Relaxed structures: Pnma Ca2Si(001) on P4/nmm LaSF(001)

3 cells of Ca2Si(001) on 7 of LaSF(001), with [1-10] along [120]; the film is strained by +4.9% and −0.6% in the plane and −1.2% along its normal. The learned potential PET-MAD placed the film on the substrate, for up to three pairs of terminations. DFT then relaxed up to 6 Å on each side of the interface, with the rest of the substrate held and the rest of the film rigid, and the same atoms of each slab alone.

The strained slab of Pnma Ca2Si(001) alone (60 Ca and 30 Si atoms), relaxed in r2SCAN+rVV10:
90
Lattice="4.0386 8.0772 0 -12.1158 4.0386 0 0 0 33.6" pbc="T T F"
Ca -3.169 1.417 6.578
Ca -5.861 5.455 6.577
Ca -8.553 9.495 6.575
Ca -9.974 5.846 7.131
Ca -0.551 5.848 7.133
Ca -3.245 9.886 7.132
Si -0.433 0.264 7.188
Si -3.125 4.303 7.189
Si -5.819 8.341 7.187
Ca -0.994 2.75 8.626
Ca -3.689 6.788 8.626
Ca -6.381 10.826 8.627
Si -7.815 4.305 8.72
Si 1.61 4.305 8.72
Si -1.086 8.344 8.721
Ca -4.686 3.362 9.492
Ca -7.381 7.401 9.49
Ca 2.045 7.4 9.491
Ca -10.766 5.372 10.814
Ca -1.345 5.373 10.814
Ca -4.034 9.411 10.814
Si -1.826 2.263 11.445
Si -4.518 6.302 11.445
Si -7.211 10.341 11.445
Ca -7.164 4.699 11.684
Ca 2.259 4.699 11.684
Ca -0.433 8.737 11.684
Ca -3.787 3.907 13.028
Ca -6.48 7.946 13.028
Ca 2.944 7.946 13.028
Si -6.43 2.305 13.267
Si -9.122 6.344 13.267
Si 0.301 6.344 13.267
Ca -0.23 3.212 13.922
Ca -2.922 7.251 13.922
Ca -5.615 11.29 13.922
Ca -6.284 5.23 15.234
Ca -8.976 9.269 15.234
Ca 0.447 9.269 15.234
Si -0.369 0.283 15.889
Si -3.062 4.322 15.889
Si -5.754 8.36 15.889
Ca -9.844 5.929 16.128
Ca -0.42 5.929 16.128
Ca -3.113 9.968 16.128
Ca -1.103 2.68 17.476
Ca -3.795 6.719 17.476
Ca -6.488 10.758 17.476
Si -7.881 4.285 17.712
Si 1.542 4.285 17.712
Si -1.15 8.323 17.712
Ca -4.664 3.371 18.37
Ca -7.356 7.41 18.37
Ca 2.067 7.41 18.37
Ca -10.724 5.395 19.681
Ca -1.301 5.395 19.681
Ca -3.993 9.434 19.681
Si -1.826 2.263 20.336
Si -4.518 6.302 20.336
Si -7.211 10.341 20.336
Ca -7.164 4.699 20.575
Ca 2.259 4.699 20.575
Ca -0.433 8.737 20.575
Ca -3.787 3.907 21.92
Ca -6.48 7.946 21.92
Ca 2.944 7.946 21.92
Si -6.43 2.305 22.158
Si -9.122 6.344 22.158
Si 0.301 6.344 22.158
Ca -9.611 3.234 22.802
Ca -0.188 3.234 22.802
Ca -2.881 7.273 22.802
Ca -3.573 1.205 24.102
Ca -6.265 5.244 24.102
Ca -8.957 9.282 24.102
Si -0.427 0.264 24.862
Si -3.12 4.303 24.862
Si -5.812 8.341 24.862
Ca -9.958 5.86 24.97
Ca -0.535 5.86 24.97
Ca -3.227 9.899 24.97
Si -7.831 4.306 26.415
Si 1.592 4.306 26.415
Si -1.1 8.345 26.415
Ca -0.955 2.766 26.456
Ca -3.647 6.804 26.456
Ca -6.34 10.843 26.456
Ca -5.07 3.148 27.009
Ca -7.763 7.186 27.009
Ca 1.661 7.186 27.009
